Relaxed point defects in CaBa2O6 (C2/c)

Each is one defect in a periodic cell, named by the atoms that it adds and removes. Nearby atoms may have rearranged, and its site needn't be the most stable one. Unless it was free, the lattice is the bulk crystal's, which may come from another functional.

One Ba vacancy (Ba15Ca8O48, charge -1, atomic moments summing to 0.9 μB), loosely relaxed in r2SCAN:
71
Lattice="-1.3548 -7.5432 7.3777 1.3548 -7.5432 -7.3777 9.8436 -5.6574 0.041" pbc="T T T"
O 1.752 -7.984 -6.926
O 7.129 -11.335 -6.251
O 8.602 -11.321 -5.999
Ca 1.037 -6.164 -5.492
O 3.284 -9.455 -5.042
O 4.754 -9.447 -4.785
Ba 7.447 -13.214 -4.271
Ba 7.47 -9.428 -4.293
O 10.14 -9.834 -4.176
O 10.093 -13.643 -4.117
O 1.036 -10.893 -3.173
O 1.039 -7.097 -3.235
Ba 3.74 -7.528 -3.056
Ba 3.702 -11.292 -2.901
O 6.469 -15.075 -2.552
O 6.457 -11.296 -2.588
O 6.459 -7.53 -2.576
O 7.936 -15.107 -2.266
O 7.924 -11.3 -2.306
O 7.926 -7.532 -2.303
Ca 0.395 -12.852 -1.928
Ca 0.384 -8.937 -1.861
Ca 0.363 -5.213 -1.812
O 2.604 -13.251 -1.411
O 2.625 -9.313 -1.437
O 2.614 -5.638 -1.356
O 4.087 -9.333 -1.151
O 4.064 -13.233 -1.13
O 4.082 -5.628 -1.088
Ba 6.728 -16.98 -0.624
Ba 6.749 -13.167 -0.589
Ba 6.736 -9.443 -0.591
Ba 6.779 -5.66 -0.61
O 9.494 -16.647 -0.455
O 9.429 -12.775 -0.438
O 9.414 -9.009 -0.432
O 0.378 -7.997 0.445
O 0.279 -11.683 0.516
O 0.397 -4.195 0.455
Ba 3.056 -14.966 0.616
Ba 3.049 -7.688 0.642
Ba 3.05 -3.788 0.63
O 5.785 -15.123 1.104
O 5.839 -11.318 1.134
O 5.771 -7.544 1.126
O 7.262 -15.111 1.341
O 7.312 -11.312 1.403
O 7.239 -7.558 1.397
Ca -0.308 -6.105 1.832
Ca -0.315 -2.347 1.841
Ca -0.28 -9.781 1.94
O 1.946 -5.659 2.332
O 1.901 -13.294 2.376
O 1.913 -9.338 2.439
O 3.369 -13.268 2.624
O 3.414 -5.659 2.599
O 3.379 -9.361 2.692
Ba 6.063 -13.19 3.046
Ba 6.075 -9.459 3.067
O 8.705 -13.631 3.258
O 8.766 -9.856 3.275
O -0.292 -10.896 4.146
O -0.273 -7.155 4.126
Ba 2.398 -11.319 4.168
Ba 2.398 -7.516 4.329
O 5.088 -11.317 4.808
O 6.559 -11.304 5.069
Ca -1.001 -8.996 5.551
O 1.263 -9.432 6.016
O 2.727 -9.43 6.295
O 8.084 -12.761 6.95

One Ca vacancy (Ba16Ca7O48, charge -1, atomic moments summing to 0.9 μB), loosely relaxed in r2SCAN:
71
Lattice="-1.3548 -7.5432 7.3777 1.3548 -7.5432 -7.3777 9.8436 -5.6574 0.041" pbc="T T T"
O 7.004 -11.317 -6.292
O 8.478 -11.225 -6.019
O 3.254 -9.468 -5.051
O 4.721 -9.416 -4.795
Ba 7.628 -13.128 -4.307
Ba 7.385 -9.425 -4.3
O 10.241 -13.757 -4.019
O 9.958 -9.662 -3.906
O 1.104 -10.934 -3.197
Ba 3.75 -11.312 -3.062
Ba 3.64 -7.487 -3.119
O 0.94 -7.236 -3.072
O 6.453 -15.009 -2.623
O 6.427 -11.321 -2.565
O 6.404 -7.488 -2.53
O 7.913 -15.046 -2.324
O 7.877 -7.537 -2.29
O 7.885 -11.311 -2.25
Ca 0.344 -12.753 -1.801
Ca 10.175 -10.868 -1.844
Ca 0.345 -9.099 -1.713
O 2.635 -13.191 -1.402
O 2.649 -9.416 -1.361
O 2.613 -5.666 -1.35
O 4.091 -13.202 -1.077
O 4.117 -9.383 -1.117
O 4.089 -5.672 -1.099
Ba 6.722 -16.954 -0.587
Ba 6.782 -13.206 -0.6
Ba 6.776 -9.408 -0.602
O 9.316 -16.52 -0.468
O 9.418 -9.051 -0.454
Ba 6.898 -5.605 -0.526
O 9.452 -12.823 -0.38
O 0.548 -11.545 0.263
O 0.399 -4.228 0.444
O 0.266 -0.57 0.358
O 0.435 -8.023 0.493
Ba 2.867 -15.018 0.649
Ba 3.111 -11.32 0.649
Ba 3.085 -7.549 0.635
Ba 3.054 -3.773 0.603
O 5.718 -15.081 1.116
O 5.786 -11.311 1.123
O 5.782 -7.539 1.155
O 7.193 -15.083 1.393
O 7.254 -11.303 1.389
O 7.249 -7.583 1.415
Ca -0.34 -10.022 1.849
Ca -0.328 -6.14 1.839
Ca -0.336 -2.38 1.835
O 1.981 -9.426 2.339
O 1.942 -5.655 2.319
O 2.032 -13.115 2.369
O 3.511 -13.192 2.627
O 3.452 -9.446 2.614
O 3.413 -5.664 2.595
Ba 6.11 -13.206 3.106
Ba 6.13 -9.428 3.124
O 8.762 -13.685 3.224
O 8.772 -9.881 3.275
O -0.272 -7.155 4.098
O -0.152 -10.878 4.196
Ba 2.44 -11.315 4.323
Ba 2.39 -7.537 4.314
O 5.096 -11.302 4.835
O 6.565 -11.301 5.09
Ca 8.829 -14.754 5.437
O 1.25 -9.388 6.033
O 2.71 -9.346 6.322
O 8.231 -12.895 6.783

One interstitial Ba atom (Ba17Ca8O48, charge +1, atomic moments summing to 0.9 μB), loosely relaxed in r2SCAN:
73
Lattice="-1.3548 -7.5432 7.3777 1.3548 -7.5432 -7.3777 9.8436 -5.6574 0.041" pbc="T T T"
O 1.727 -8.003 -6.837
O 7.105 -11.286 -6.293
O 8.562 -11.32 -6.034
O 3.179 -9.495 -5.076
Ca 0.946 -8.796 -4.852
O 4.648 -9.468 -4.794
Ba 7.354 -13.152 -4.28
O 10.02 -9.852 -4.28
Ba 7.439 -9.423 -4.274
O 10 -12.635 -3.927
O 0.924 -10.627 -3.418
Ba 3.632 -11.381 -3.119
O 1.12 -7.595 -3.005
Ba 3.799 -7.555 -3.002
O 6.295 -11.285 -2.594
O 6.324 -7.537 -2.595
O 6.477 -15.043 -2.533
O 7.951 -15.015 -2.309
O 7.755 -11.326 -2.28
O 7.779 -7.542 -2.298
Ca 10.234 -11.086 -2.166
Ca 0.334 -12.981 -1.715
Ca 10.125 -14.883 -1.504
O 2.708 -5.722 -1.367
O 2.602 -13.192 -1.331
O 2.607 -9.465 -1.33
O 4.068 -13.187 -1.076
O 9.301 -9.297 -1.064
O 4.17 -5.703 -1.078
O 4.055 -9.404 -1.018
Ba 6.632 -9.417 -0.687
O 0.901 -3.698 -0.748
Ba 6.738 -16.95 -0.599
Ba 6.762 -13.179 -0.599
Ba 6.775 -5.697 -0.57
O 9.323 -16.76 -0.358
O 9.466 -12.775 -0.277
O 0.61 -11.649 0.393
O 0.337 -8.163 0.5
Ba 3.064 -15.104 0.63
Ba 3.18 -3.828 0.602
Ba 3.164 -11.3 0.663
Ba 2.943 -7.468 0.693
O 5.76 -15.088 1.133
O 5.844 -11.314 1.179
O 5.962 -7.594 1.226
O 7.233 -15.005 1.385
O 7.313 -11.298 1.437
Ba 9.513 -9.569 1.428
O 7.44 -7.612 1.49
Ca 9.508 -18.992 1.614
Ca -0.32 -9.987 1.873
Ca 9.339 -12.433 2.087
O 1.395 -5.569 2.14
O 1.875 -13.258 2.376
O 1.962 -9.425 2.351
O 3.349 -13.219 2.602
O 3.428 -9.425 2.629
O 3.547 -5.628 2.585
Ba 6.007 -13.249 3.143
Ba 6.074 -9.444 3.194
O 8.651 -13.957 3.498
O 8.595 -9.965 3.783
O -0.161 -11.066 3.914
Ba 2.408 -7.454 4.266
O -0.334 -7.341 4.251
Ba 2.402 -11.3 4.354
O 5.054 -11.351 4.864
O 6.523 -11.394 5.105
Ca -0.939 -9.209 5.586
O 1.381 -9.293 5.968
O 2.828 -9.354 6.269
O 8.044 -12.835 7.028

Ca in place of one O atom (Ba16Ca9O47, charge -4), relaxed in r2SCAN:
72
Lattice="-1.3548 -7.5432 7.3777 1.3548 -7.5432 -7.3777 9.8436 -5.6574 0.041" pbc="T T T"
O 7.301 -11.356 -6.267
O 8.773 -11.37 -5.969
O 1.861 -7.522 -6.019
O 3.515 -9.473 -5.096
Ca 0.874 -6.091 -4.676
O 4.862 -9.816 -4.55
Ba 7.435 -9.483 -4.266
Ba 7.434 -13.196 -4.229
O 9.92 -9.745 -3.7
O 10.011 -13.669 -3.581
O 1.075 -10.894 -3.457
Ba 3.832 -7.636 -3.171
Ba 3.654 -11.559 -2.834
O 1.162 -7.23 -2.799
O 6.443 -15.165 -2.65
O 7.917 -15.103 -2.463
O 6.508 -11.305 -2.465
O 6.443 -7.612 -2.521
O 7.909 -7.781 -2.294
O 7.985 -11.365 -2.234
Ca 0.329 -9.279 -1.636
Ca 0.375 -5.165 -1.629
O 2.696 -5.647 -1.4
O 2.696 -9.506 -1.316
O 1.849 -12.954 -1.166
O 4.48 -13.326 -1.125
O 4.169 -9.47 -1.069
O 4.164 -5.634 -1.124
Ba 6.873 -5.613 -0.696
Ba 6.848 -16.9 -0.605
Ba 6.838 -13.315 -0.535
Ba 6.851 -9.445 -0.547
O 9.505 -12.775 -0.365
O 9.351 -16.597 -0.292
O 9.487 -8.882 -0.299
Ca 0.117 -13.138 0.112
O 0.533 -8.009 0.431
O 0.536 -4.145 0.45
Ba 3.031 -14.92 0.596
Ba 3.155 -11.529 0.625
Ba 3.121 -7.567 0.552
Ba 3.168 -3.754 0.613
O 5.804 -7.42 1.033
O 5.838 -11.381 1.114
O 5.749 -15.178 1.218
O 7.297 -11.342 1.422
O 7.26 -7.414 1.382
O 7.221 -15.195 1.508
Ca -0.231 -6.158 1.689
Ca -0.212 -10.126 1.821
Ca -0.202 -2.059 1.875
O 0.967 -12.083 1.957
O 1.999 -9.24 2.289
O 2.018 -5.629 2.277
O 3.456 -9.421 2.535
O 3.476 -5.726 2.566
O 3.55 -13.377 2.703
O 8.756 -9.765 2.933
Ba 6.052 -9.346 2.905
O 8.799 -13.732 3.076
Ba 6.058 -13.232 3.149
O -0.034 -7.241 3.764
Ba 2.398 -11.408 4.103
O -0.193 -10.918 4.355
Ba 2.478 -7.537 4.424
O 4.98 -11.225 4.719
Ca 8.714 -11.108 4.797
O 6.415 -10.887 4.861
Ca 8.854 -14.605 5.382
O 7.847 -12.805 6.014
O 1.246 -9.391 6.074
O 2.721 -9.4 6.331

O in place of one Ba atom (Ba15Ca8O49, charge -3, atomic moments summing to 0.8 μB), loosely relaxed in r2SCAN:
72
Lattice="-1.3548 -7.5432 7.3777 1.3548 -7.5432 -7.3777 9.8436 -5.6574 0.041" pbc="T T T"
O 1.757 -7.925 -7.021
O 7.12 -11.368 -6.237
O 8.595 -11.294 -6.046
O 3.294 -9.518 -5.157
O 4.739 -9.452 -4.8
O 10.53 -13.411 -4.39
Ba 7.413 -9.432 -4.294
Ba 7.753 -13.21 -4.154
O 10.101 -9.925 -4.157
O 1.092 -10.765 -3.154
Ba 3.135 -7.601 -3.195
O 10.254 -13.018 -2.969
Ba 3.758 -11.277 -2.867
O 6.444 -11.274 -2.581
O 6.475 -7.547 -2.562
O 7.992 -15.303 -2.462
O 6.54 -14.909 -2.465
O 7.948 -7.559 -2.281
O 7.886 -11.236 -2.215
Ca 0.407 -12.711 -1.857
Ca 10.159 -10.887 -1.765
O 2.618 -13.277 -1.461
Ca 0.3 -9.172 -1.533
O 4.102 -9.096 -1.366
O 2.55 -5.659 -1.357
O 2.638 -9.397 -1.3
O 4.08 -13.274 -1.191
O 4.027 -5.685 -1.145
Ba 6.707 -16.923 -0.658
Ba 6.77 -9.399 -0.573
Ba 6.706 -5.662 -0.63
Ba 6.619 -12.975 -0.419
O 9.4 -12.858 -0.379
O 9.447 -8.986 -0.43
O 9.278 -16.67 -0.327
O 0.567 -11.648 0.385
O 0.416 -4.206 0.442
O 4.83 -10.855 0.514
O 0.4 -8.008 0.532
Ba 3.073 -14.911 0.631
Ba 3.078 -3.816 0.611
Ba 3.111 -7.701 0.663
O 5.744 -15.109 1.142
O 5.791 -7.487 1.191
O 7.225 -15.074 1.362
O 4.563 -11.799 1.408
O 7.271 -7.545 1.37
O 7.337 -11.336 1.486
Ca 9.554 -19.132 1.59
Ca -0.307 -2.351 1.83
Ca 9.471 -11.742 1.898
Ca -0.242 -9.911 1.884
O 1.886 -13.232 2.345
O 1.983 -5.635 2.329
O 1.931 -9.338 2.449
O 3.461 -5.627 2.609
O 3.389 -9.324 2.747
O 3.249 -13.548 2.88
Ba 6.056 -9.599 2.945
Ba 6.142 -13.203 3.108
O 8.763 -13.713 3.299
O 8.795 -9.777 3.336
Ba 2.446 -11.357 4.127
O -0.272 -10.966 4.121
O -0.287 -7.12 4.13
Ba 2.394 -7.503 4.306
O 5.066 -11.307 4.825
O 6.538 -11.325 5.087
Ca -0.967 -8.988 5.512
O 1.265 -9.452 6
O 2.725 -9.42 6.293
O 8.038 -12.736 6.863

O in place of one Ca atom (Ba16Ca7O49, charge +1, atomic moments summing to 0.9 μB), loosely relaxed in r2SCAN:
72
Lattice="-1.3548 -7.5432 7.3777 1.3548 -7.5432 -7.3777 9.8436 -5.6574 0.041" pbc="T T T"
O 6.923 -11.352 -6.302
O 8.388 -11.265 -6.031
O 3.226 -9.463 -5.044
O 4.688 -9.418 -4.797
Ba 7.292 -9.422 -4.354
Ba 7.588 -13.164 -4.311
O 10.209 -13.735 -3.998
O 1.04 -10.939 -3.104
Ba 3.656 -7.503 -3.095
O 0.947 -7.23 -3.065
Ba 3.723 -11.304 -3.046
O 6.518 -15.059 -2.56
O 6.472 -11.311 -2.578
O 6.438 -7.522 -2.554
O 7.916 -7.576 -2.354
O 7.946 -11.251 -2.349
O 7.968 -15.117 -2.218
Ca 10.19 -18.535 -1.915
Ca 0.362 -9.083 -1.75
Ca 0.328 -5.344 -1.722
O 2.594 -5.645 -1.364
O 2.584 -13.128 -1.319
O 2.623 -9.44 -1.293
O 4.053 -13.186 -1.065
O 4.1 -9.411 -1.097
O 4.063 -5.66 -1.108
Ba 6.7 -16.984 -0.569
Ba 6.768 -13.187 -0.601
Ba 6.809 -9.403 -0.623
Ba 6.859 -5.63 -0.561
O 9.49 -9.058 -0.531
O 9.408 -12.82 -0.378
O 9.491 -16.817 -0.094
O 0.28 -0.545 0.333
O 0.468 -7.965 0.449
O 0.357 -4.224 0.459
Ba 2.888 -15.049 0.636
Ba 3.135 -7.527 0.641
Ba 3.022 -3.786 0.609
Ba 3.213 -11.322 0.694
O 0.441 -11.75 0.891
O 5.77 -15.056 1.098
O 5.81 -11.298 1.13
O 5.8 -7.55 1.134
O 7.238 -15.105 1.381
O 7.272 -11.309 1.389
O 7.265 -7.577 1.393
Ca -0.324 -9.611 1.833
O 9.489 -18.271 1.939
Ca 9.491 -7.99 1.875
Ca -0.314 -6.062 1.854
O 1.955 -9.421 2.343
O 1.941 -5.686 2.345
O 2.107 -13.151 2.369
O 3.575 -13.239 2.622
O 3.418 -9.413 2.632
O 3.409 -5.654 2.62
O 8.731 -17.448 2.768
Ba 6.109 -13.212 3.101
Ba 6.141 -9.418 3.11
O 8.774 -13.631 3.279
O 8.8 -9.862 3.282
O -0.346 -11.178 3.82
O -0.212 -7.138 4.121
Ba 2.431 -11.345 4.308
Ba 2.43 -7.517 4.34
O 5.111 -11.296 4.814
O 6.571 -11.265 5.098
Ca 8.81 -14.754 5.468
O 1.192 -9.453 5.93
O 2.636 -9.398 6.285
O 8.201 -12.887 6.775
